Relaxed structures: amorphous Si57La32Y11 oxynitride with 19% N

A learned potential made each cell by melting and quenching, and DFT then relaxed it at 0 K.

A cell of the glass, with its volume free (La12N12O50Si22Y4), relaxed in r2SCAN+rVV10:
100
Lattice="11.1892 0 0 0 11.1892 0 0 0 11.1892" pbc="T T T"
O 9.031 1.046 0.104
La 2.869 7.094 0.114
O 0.372 7.744 0.322
N 1.896 4.71 0.361
N 10.278 5.233 0.54
La 8.011 4.091 0.614
O 2.854 9.97 0.707
La 2.167 1.222 1.079
Si 5.183 2.287 1.131
O 5.103 7.872 1.115
Y 8.587 9.074 1.191
Si 10.808 6.621 1.338
O 4.849 0.717 1.419
Si 9.781 0.927 1.595
O 11.166 1.774 1.589
N 3.749 3.04 1.717
Si 2.53 4.24 1.818
O 6.78 5.748 1.845
O 10.151 10.533 1.817
O 6.403 2.932 2.026
O 9.725 7.574 2.09
Si 6.152 7.201 2.165
O 3.461 5.582 2.274
O 0.785 6.525 2.506
La 4.57 9.949 2.525
O 2.939 8.176 2.716
N 7.051 8.537 2.725
La 0.627 8.992 2.748
N 8.809 1.61 2.773
O 2.147 11.165 3.041
O 1.553 3.893 3.078
Si 3.527 6.828 3.324
La 5.314 4.146 3.52
O 5.177 6.789 3.531
La 10.932 2.518 4.043
Si 8.07 1.077 4.162
Si 7.178 9.06 4.329
O 7.785 10.622 4.267
O 6.576 1.773 4.569
Y 0.836 5.759 4.559
Si 2.203 11.162 4.682
O 3.009 6.449 4.775
O 11.131 7.847 4.838
N 10.247 4.513 4.925
O 1.3 9.835 4.937
O 3.744 10.695 4.944
N 5.662 9.048 4.99
O 4.176 2.355 5.323
O 9.08 1.317 5.425
N 1.576 1.356 5.386
O 8.262 8.359 5.392
O 5.812 4.854 5.711
Si 5.575 1.595 5.88
O 2.006 4.042 5.887
Si 2.627 2.538 5.976
Y 4.875 6.96 6.04
Si 0.491 8.842 6.008
Si 4.784 9.982 6.094
Si 9.564 4.723 6.398
N 5.583 0.162 6.735
O 8.114 4.072 6.705
Si 8.27 7.497 6.822
O 10.717 9.954 6.766
O 9.399 6.315 6.879
La 8.485 10.714 6.89
Si 6.552 4.185 6.984
O 6.046 2.619 7.09
O 6.77 7.068 7.188
N 1.339 7.973 7.182
N 4.243 8.787 7.199
O 2.372 10.481 7.385
O 2.704 2.318 7.613
O 10.5 3.956 7.591
O 3.784 5.829 7.68
Si 2.654 8.9 7.81
La 0.917 0.654 8.047
O 8.679 8.566 7.967
Y 2.021 4.544 8.099
O 6.152 4.767 8.438
O 9.759 1.621 8.713
Si 4.67 5.242 8.947
La 4.776 1.475 9.028
Si 9.947 3.254 8.977
La 10.928 8.102 9.163
O 7.829 11.102 9.152
O 3.781 3.958 9.359
La 6.248 8.431 9.367
O 0.756 5.825 9.484
N 2.448 8.823 9.521
O 8.658 3.83 9.664
O 10.449 10.552 9.688
Si 9.215 0.411 9.793
O 0.144 3.343 9.896
O 4.754 10.334 9.929
O 2.552 0.511 9.974
O 4.842 6.458 9.994
Si 3.165 10.158 10.295
O 7.985 8.176 10.645
O 5.748 2.492 10.814
Si 0.43 4.785 10.769

A cell of the glass, with its volume free (La12N12O50Si22Y4), relaxed in r2SCAN+rVV10:
100
Lattice="11.2371 0 0 0 11.2371 0 0 0 11.2371" pbc="T T T"
La 3.321 6.135 0.036
Si 4.986 10.858 0.015
Si 2.226 0.384 0.116
N 1.166 4.507 0.13
N 7.818 2.377 0.153
Si 5.941 8 0.414
O 3.43 10.502 0.402
N 2.756 1.931 0.477
N 8.209 5.168 0.527
O 10.886 8.108 0.751
O 1.088 11.11 1.185
O 5.528 0.468 1.314
O 4.613 7.788 1.305
O 7.276 7.851 1.31
O 9.496 0.853 1.515
Y 0.053 6.142 1.643
Si 8.363 1.987 1.714
O 4.244 4.273 1.688
La 9.314 9.506 1.719
Y 2.379 8.892 1.82
Si 8.109 4.909 2.173
O 2.043 6.804 2.198
O 8.85 3.436 2.476
Si 6.293 0.206 2.764
Y 2.861 2.582 2.843
O 6.633 4.987 2.836
O 7.092 10.074 2.794
Si 0.982 0.28 2.861
O 7.275 1.51 2.856
O 9.036 6.043 2.882
O 0.588 1.86 2.952
Si 5.032 4.594 3.09
N 0.04 10.203 3.235
O 0.382 4.857 3.326
O 4.033 9.311 3.335
N 2.578 0.352 3.471
La 5.899 7.845 3.47
O 4.454 5.902 3.848
O 4.839 3.214 3.924
N 10.851 7.604 3.891
O 5.193 0.367 3.982
Si 3.796 10.679 4.185
Si 9.559 6.678 4.33
Si 0.168 9.083 4.448
La 10.721 3.301 4.462
La 2.055 6.185 4.528
O 2.173 3.658 4.72
O 8.307 7.67 4.823
O 1.75 8.77 4.87
O 9.715 5.452 5.354
N 6.111 8.914 5.568
O 10.847 9.793 5.807
N 3.708 10.292 5.906
La 5.604 2.167 6.018
Si 7.588 8.424 6.111
Si 2.18 3.162 6.265
O 3.472 7.528 6.262
Si 2.668 8.927 6.253
O 0.73 2.431 6.48
O 3.306 2.055 6.634
Si 5.328 9.997 6.627
O 0.843 6.477 6.707
O 6.056 0.182 6.764
O 8.453 9.71 6.767
O 8.076 3.996 7.031
O 2.426 4.475 7.184
Si 10.063 9.738 7.197
O 5.654 5.075 7.375
O 7.513 7.37 7.356
La 1.728 0.466 7.61
O 1.83 9.368 7.569
La 9.49 5.857 7.672
Si 1.707 5.776 7.861
Y 4.894 6.999 7.858
Si 6.796 4.123 8.004
O 10.154 8.367 8.06
O 5.311 9.206 8.073
O 10.527 11.003 8.111
O 6.081 2.681 8.291
O 2.816 6.505 8.781
O 0.427 5.285 8.858
La 7.689 9.03 9.208
O 1.174 2.748 9.57
N 7.316 4.59 9.577
O 8.669 6.986 9.821
La 0.475 8.787 9.877
O 1.452 0.021 9.962
O 4.991 0.533 9.964
N 9.909 3.539 9.993
Si 0.218 4.093 9.984
O 3.549 3.972 10.142
N 5.995 6.957 10.309
La 10.15 0.984 10.395
Si 7.469 6.084 10.452
La 5.414 2.651 10.569
O 9.294 10.135 10.604
Si 8.416 3.797 10.682
Si 2.256 3.245 10.791
O 2.24 8.136 11.021
O 5.925 9.553 11.049

A cell of the glass, with its volume free (La13N12O53Si22Y5), relaxed in r2SCAN+rVV10:
105
Lattice="11.3137 0 0 0 11.3137 0 0 0 11.3137" pbc="T T T"
O 8.653 2.789 0.201
Si 9.001 1.22 0.544
Y 2.612 2.817 0.467
O 8.387 5.782 0.622
O 3.206 6.091 0.633
N 10.26 9.744 0.593
N 11.084 4.838 0.675
O 1.34 8.252 0.652
Si 9.982 6.086 0.776
O 5.83 6.069 0.886
Si 2.182 9.724 0.937
Y 6.548 2.618 1.141
O 4.533 3.765 1.16
O 7.686 0.688 1.333
N 10.496 0.989 1.291
Si 4.398 5.402 1.475
O 3.662 9.501 1.592
Si 7.226 5.819 1.78
La 7.843 9.402 1.759
Si 10.755 10.716 1.908
O 10.406 6.949 2.099
O 1.941 4.061 2.206
Y 1.387 6.195 2.178
N 1.189 10.435 2.158
O 7.012 4.343 2.418
O 2.372 1.534 2.545
La 11.096 3.105 2.585
O 7.552 7.048 2.768
N 5.972 10.542 2.93
Si 4.484 9.809 2.98
N 4.212 5.612 3.142
N 9.725 10.393 3.202
Si 1.985 0.141 3.294
O 5.851 1.989 3.409
O 9.47 4.39 3.524
O 2.423 7.621 3.619
O 4.893 8.337 3.64
La 3.562 3.279 3.937
Si 3.913 7.044 3.913
Si 6.269 0.488 3.972
N 3.397 10.694 4.015
O 0.404 5.835 4.186
La 9.425 6.606 4.322
Si 9.436 0.208 4.393
O 7.837 0.67 4.422
O 10.048 1.748 4.477
O 0.997 0.137 4.59
La 7.843 3.299 4.554
O 1.355 3.533 4.917
La 1.466 9.045 5.271
Si 0.799 4.97 5.502
Si 3.834 0.047 5.617
N 5.583 0.214 5.594
O 4.148 6.999 5.579
O 10.616 8.317 5.626
O 8.105 8.851 5.603
O 7.772 5.277 5.797
O 3.077 1.449 5.86
O 9.825 10.891 5.872
O 4.125 4.38 6.012
O 1.964 5.893 6.228
La 5.913 8.727 6.152
La 0.439 1.773 6.256
Si 9.49 9.322 6.305
N 10.923 4.576 6.617
Si 3.555 5.804 6.601
O 6.63 2.566 6.668
O 3.554 10.139 6.672
Si 6.299 1.009 6.973
Si 7.605 5.701 7.352
O 6.673 6.997 7.5
O 1.178 9.129 7.525
O 7.579 0.44 7.77
O 9.067 6.083 7.949
Si 10.557 5.467 7.972
N 9.655 9.199 8.003
O 5.061 1.041 8.126
La 4.877 3.7 8.137
N 3.945 5.891 8.222
O 10.704 1.553 8.295
O 0.128 6.84 8.286
Si 11.18 8.514 8.266
O 7.038 4.598 8.426
O 5.912 9.353 8.372
La 8.614 2.562 8.964
Y 3.906 10.088 9.039
O 10.583 4.44 9.305
Y 7.844 10.121 9.285
La 2.29 6.697 9.743
Si 5.179 1.267 9.813
La 5.953 7.271 9.789
O 0.346 8.943 9.789
O 3.912 8.241 9.978
La 0.077 0.277 10.111
O 3.769 2.023 10.069
O 6.332 2.365 10.107
O 1.837 4.45 10.203
O 8.972 0.542 10.315
O 5.373 11.134 10.412
Si 0.287 4.078 10.57
O 0.531 2.49 10.882
O 10.356 7.129 10.867
O 7.342 8.755 10.893
O 2.264 10.588 10.874
Si 11.105 8.502 11.269

A cell of the glass, with its volume free (La12N12O50Si22Y4), relaxed in r2SCAN+rVV10:
100
Lattice="11.1781 0 0 0 11.1781 0 0 0 11.1781" pbc="T T T"
O 6.537 7.704 0.007
Si 0.844 1.517 0.291
N 9.194 7.939 0.447
O 0.472 8.66 0.622
O 9.279 1.62 0.733
La 5.082 9.395 0.731
N 0.819 3.066 0.88
La 10.196 4.601 0.959
La 1.91 7.065 1.139
Si 7.722 7.438 1.102
Y 3.038 3.24 1.201
O 5.01 5.773 1.169
O 0.585 0.263 1.262
O 7.914 5.829 1.413
O 5.037 2.267 1.629
Si 10.324 8.433 1.571
La 6.651 4.152 2.196
Si 8.915 1.642 2.32
O 10.86 6.954 2.41
O 7.23 8.38 2.368
N 7.349 0.967 2.532
N 3.745 7.881 2.473
O 8.854 3.302 2.605
O 3.01 5.23 2.592
Si 4.4 6.357 2.628
N 10.015 9.668 2.636
O 4.897 10.915 2.616
Si 5.669 1.172 2.695
Si 11.077 10.99 2.707
N 10.161 1.118 3.417
O 1.213 10.634 3.632
N 5.383 5.719 3.818
La 7.907 10.007 3.823
N 2.763 2.899 3.944
Si 2.333 4.514 3.966
N 0.701 4.913 3.985
Si 10.804 6.263 3.953
O 5.379 1.933 4.16
La 3.479 9.572 4.187
Y 10.063 3.384 4.537
N 9.366 5.604 4.452
Si 3.902 2.051 4.869
O 0.337 7.441 4.923
O 3.34 0.54 5.133
O 5.772 9.606 5.085
O 3.032 5.366 5.242
Si 4.63 5.876 5.338
La 1.088 0.786 5.488
O 4.414 7.501 5.749
O 8.27 2.895 5.811
O 10.236 9.563 6.039
La 7.728 5.55 6.088
Si 0.345 8.522 6.164
O 1.737 9.374 6.192
O 0.219 2.873 6.271
Si 5.673 8.513 6.262
O 8.497 0.218 6.351
O 4.013 2.582 6.439
O 5.511 5.176 6.439
O 7.098 7.802 6.539
La 0.966 5.37 6.737
Si 7.908 1.714 6.846
O 6.321 1.52 7.112
Si 9.524 10.454 7.271
O 9.88 4.838 7.522
O 0.279 7.602 7.5
O 10.857 0.345 7.595
Si 4.976 2.219 7.684
O 5.111 9.038 7.701
O 8.601 1.927 8.306
O 2.071 0.562 8.431
Y 10.669 2.782 8.357
O 2.482 6.215 8.424
La 2.929 8.53 8.426
O 7.525 4.667 8.499
O 5.237 3.52 8.561
N 9.121 9.758 8.692
O 1.239 4.028 8.794
O 4.46 1.221 8.872
Si 9.039 5.18 8.878
Si 0.614 11.154 8.909
O 8.896 6.748 9.08
La 7.144 8.571 9.091
O 0.876 9.65 9.269
Si 6.264 4.324 9.48
Si 3.223 0.55 9.643
Si 1.882 5.262 9.64
O 5.552 5.763 9.732
Y 10.527 8.107 9.745
O 0.086 1.102 9.998
O 9.642 4.164 9.975
O 3.558 10.241 10.114
La 7.634 1.166 10.422
O 0.667 6.145 10.378
O 6.552 10.449 10.487
O 3.781 7.551 10.649
O 6.704 3.529 10.807
N 3.069 4.959 10.821
Si 4.386 6.038 10.808
O 2.526 1.386 10.906

A cell of the glass, with its volume free (La12N12O50Si22Y4), relaxed in r2SCAN+rVV10:
100
Lattice="11.0722 0 0 0 11.0722 0 0 0 11.0722" pbc="T T T"
Si 2.837 7.003 0.185
O 10.898 9.276 0.168
O 10.48 4.675 0.346
Si 3.691 9.844 0.334
O 4.289 2.647 0.54
O 7.253 0.772 0.59
Si 8.914 4.597 0.557
O 8.587 2.975 0.661
O 3.132 5.63 1.117
N 3.392 8.35 1.135
La 6.628 9.498 1.126
N 0.336 0.722 1.196
O 4.29 10.881 1.429
La 10.597 7.254 1.51
O 8.478 5.478 1.85
La 2.82 1.617 2.142
O 6.377 3.932 2.109
O 8.583 8.471 2.252
Y 7.659 1.86 2.689
Si 10.89 0.65 2.829
Si 2.986 5.402 2.778
O 1.34 8.055 2.842
Si 2.958 8.24 2.794
Si 7.356 4.925 2.947
O 9.697 1.705 3.049
O 1.351 5.413 3.043
O 7.615 10.735 3.023
O 5.709 8.708 3.141
O 3.578 3.981 3.232
Si 8.751 9.646 3.333
O 10.29 10.194 3.263
N 3.795 6.796 3.415
O 6.549 6.228 3.498
N 1.172 0.816 3.803
Si 5.381 7.318 3.877
O 3.196 9.423 3.852
O 10.181 6.627 3.982
N 8.007 4.02 4.151
Si 0.353 5.652 4.353
O 10.837 4.074 4.622
O 6.575 1.452 4.672
O 3.513 1.56 4.729
O 8.59 9.166 4.915
La 0.919 9.103 5.003
La 4.992 10.412 4.98
Si 2.001 1.025 5.236
La 4.978 3.441 5.158
Si 9.274 3.749 5.196
O 5.682 7.71 5.477
N 1.136 6.206 5.718
La 8.278 6.804 5.776
O 2.38 10.656 5.924
Si 7.513 1.465 6.057
N 8.97 2.348 6.112
O 6.274 5.449 6.228
O 9.367 4.882 6.435
O 3.713 6.539 6.394
Si 8.903 9.867 6.426
O 10.434 10.448 6.385
O 1.195 1.75 6.472
O 3.422 3.707 6.893
Si 5.268 6.623 6.903
Si 2.169 6.821 6.901
N 7.797 11.061 6.874
O 6.375 2.269 6.999
La 0.82 3.971 6.951
O 4.778 10.727 7.161
O 9.036 8.532 7.335
N 1.686 8.317 7.466
Y 10.193 1.122 7.76
La 7.657 4.022 8.044
O 5.415 7.862 7.998
O 2.217 5.63 8.141
Si 3.602 4.694 8.154
La 2.77 10.431 8.205
O 5.057 5.387 8.27
O 7.904 6.363 8.265
Y 5.911 0.698 8.611
O 10.779 3.069 8.654
La 10.914 8.293 9.05
O 3.858 1.31 9.224
O 0.298 0.028 9.457
O 8.899 1.472 9.638
O 3.494 3.924 9.579
Si 5.203 7.98 9.627
N 6.515 2.758 9.807
Si 7.906 6.74 9.835
O 3.963 6.918 10.07
N 4.759 9.586 10.077
Si 3.4 2.435 10.269
O 7.91 5.107 10.433
O 9.322 7.259 10.399
N 6.564 7.482 10.509
Si 7.703 1.956 10.641
Y 10.872 2.54 10.748
O 1.322 7.078 10.771
O 2.254 10.387 10.82
O 1.918 2.288 10.851
La 5.412 4.618 11.062
Si 0.613 10.663 11.051

A cell of the glass, with its volume free (La13N11O51Si21Y4), relaxed in r2SCAN+rVV10:
100
Lattice="11.2634 0 0 0 11.2634 0 0 0 11.2634" pbc="T T T"
O 5.376 1.338 0.148
O 4.08 10.146 0.365
Si 9.447 9.076 0.481
O 10.697 8.016 0.628
O 1.128 0.511 0.838
O 9.494 4.545 0.82
O 1.929 8.016 0.837
Y 3.282 0.989 0.888
Si 10.755 3.533 0.93
O 9.703 10.554 1.018
O 6.274 4.303 1.175
N 4.567 7.586 1.174
O 8.212 8.367 1.292
La 6.405 10.61 1.294
O 0.672 4.371 1.662
O 10.184 2.257 1.772
Si 3.032 7.463 1.896
N 2.893 5.759 2.002
La 5.327 5.777 2.564
La 11.128 0.11 2.679
O 7.14 1.312 2.678
O 2.688 3.026 2.67
Si 1.958 4.498 2.688
O 4.619 0.542 2.841
La 8.35 3.303 2.816
Si 8.181 8.184 2.933
O 7.579 6.647 3.176
O 3.005 8.214 3.348
O 6.981 9.161 3.404
O 9.649 8.333 3.535
O 1.964 10.661 3.567
Si 5.87 1.171 3.708
O 1.45 4.96 4.191
O 0.242 1.789 4.295
Si 2.465 9.364 4.388
La 2.793 1.579 4.467
N 5.353 2.529 4.52
O 9.338 5.332 4.496
O 6.846 4.666 4.558
O 4.339 5.099 4.616
La 11.121 6.806 4.634
Si 7.879 5.953 4.694
O 6.358 0.153 4.921
O 8.943 2.48 5.075
Si 5.41 4.031 5.231
O 1.381 8.594 5.305
Si 10.339 1.732 5.425
O 3.754 9.876 5.363
O 9.874 0.124 5.541
Y 6.241 9.334 5.493
N 7.407 7.006 5.893
La 2.695 5.088 6.314
N 1.759 0.118 6.506
La 6.834 1.757 6.63
O 2.421 2.705 6.644
O 10.115 7.67 6.562
N 8.166 9.517 6.715
Si 3.282 10.776 6.77
O 11.057 2.095 6.853
N 5.324 3.957 6.929
Si 8.546 7.857 6.87
Si 9.284 10.779 6.949
O 4.406 0.629 7.025
O 0.946 6.272 7.183
Si 1.311 1.57 7.264
O 3.959 6.931 7.292
La 0.756 8.779 7.699
O 5.648 8.846 7.732
O 8.362 0.55 7.819
O 3.144 9.526 7.857
O 10.492 10.432 7.98
La 6.144 6.022 8.077
Si 4.176 8.283 8.198
O 8.116 7.403 8.397
Y 4.034 2.583 8.495
Si 0.596 5.609 8.666
O 5.921 1.55 8.845
O 10.335 5.113 8.765
N 1.507 1.568 8.941
N 1.808 4.421 8.98
Y 7.398 9.749 9.044
N 0.818 6.852 9.844
N 4.026 7.785 9.78
Si 1.492 2.981 9.872
O 5.036 4.291 9.915
O 0.811 9.526 10.131
La 10.929 0.305 10.23
O 7.164 5.562 10.215
O 9.14 9.063 10.182
Si 6.569 1.496 10.327
La 9.334 6.289 10.345
O 7.56 0.235 10.547
O 7.34 2.928 10.515
La 3.101 5.686 10.696
O 6.194 9.063 10.726
O 2.838 2.834 10.804
O 0.077 2.977 10.751
Si 6.428 4.253 10.822
Si 0.805 8.128 10.93
Si 4.637 8.673 11.104
